Relaxed point defects in Pt3In5 (I4/mmm)

Each is one defect in a periodic cell, named by the atoms that it adds and removes. Nearby atoms may have rearranged, and its site needn't be the most stable one. Unless it was free, the lattice is the bulk crystal's, which may come from another functional.

One Pt vacancy (In50Pt29), relaxed in r2SCAN:
79
Lattice="9.0921 4.5461 0 4.5461 -9.0921 0 2.273 -20.4573 -16.1366" pbc="T T T"
Pt 11.204 -24.994 -16.129
Pt 6.828 -24.829 -16.127
Pt 4.617 -22.644 -16.129
In 6.748 -27.314 -14.513
In 13.635 -20.455 -14.478
In 4.513 -20.389 -14.502
In 6.817 -18.188 -14.474
In 11.431 -18.149 -14.506
In 9.129 -15.979 -14.508
In 9.06 -25.009 -14.389
In 11.366 -22.763 -14.389
In 6.822 -22.692 -14.387
In 9.13 -20.455 -14.394
Pt 6.796 -25.022 -12.867
Pt 6.811 -20.432 -12.86
Pt 11.393 -20.437 -12.861
Pt 6.84 -15.935 -12.863
Pt 11.365 -15.908 -12.894
In 6.821 -22.723 -11.253
In 9.105 -20.457 -11.252
In 6.82 -18.183 -11.25
In 11.368 -18.172 -11.271
In 4.543 -15.916 -11.255
In 9.104 -15.91 -11.271
In 13.633 -15.912 -11.275
In 6.825 -13.646 -11.254
In 11.363 -13.644 -11.272
In 9.098 -11.367 -11.252
Pt 4.54 -18.188 -9.67
Pt 9.099 -18.184 -9.667
Pt 4.552 -13.642 -9.672
Pt 9.095 -13.641 -9.664
Pt 9.097 -9.084 -9.668
In 6.82 -18.189 -8.068
In 4.54 -15.912 -8.068
In 9.087 -15.912 -8.068
In 6.821 -13.644 -8.065
In 11.365 -13.635 -8.069
In 4.546 -11.369 -8.068
In 9.09 -11.36 -8.072
In 6.824 -9.092 -8.068
In 11.372 -9.091 -8.068
In 9.091 -6.814 -8.068
Pt 6.814 -15.919 -6.468
Pt 6.817 -11.362 -6.472
Pt 11.359 -11.361 -6.465
Pt 6.812 -6.82 -6.469
Pt 11.372 -6.816 -6.467
In 6.813 -13.636 -4.884
In 4.548 -11.359 -4.864
In 9.086 -11.357 -4.882
In 2.278 -9.092 -4.861
In 6.808 -9.094 -4.865
In 11.369 -9.087 -4.882
In 4.543 -6.832 -4.865
In 9.091 -6.82 -4.887
In 6.807 -4.546 -4.885
In 9.09 -2.281 -4.884
Pt 9.071 -9.068 -3.273
Pt 4.518 -4.566 -3.276
Pt 9.1 -4.571 -3.277
Pt 9.116 0.019 -3.27
Pt 4.546 -9.095 -3.243
In 9.094 -6.815 -1.662
In 2.276 -4.548 -1.659
In 6.782 -4.548 -1.742
In 9.089 -2.311 -1.75
In 4.545 -2.241 -1.748
In 6.851 0.005 -1.748
In 6.782 -9.024 -1.629
In 4.481 -6.854 -1.63
In 11.398 -4.615 -1.635
In 9.163 2.31 -1.624
Pt 6.74 -6.751 0.001
Pt 11.294 -2.359 -0.008
Pt 6.819 -2.273 0
Pt 9.083 -0.174 -0.01
Pt 4.707 -0.009 -0.008
Pt 6.898 2.205 -0.001
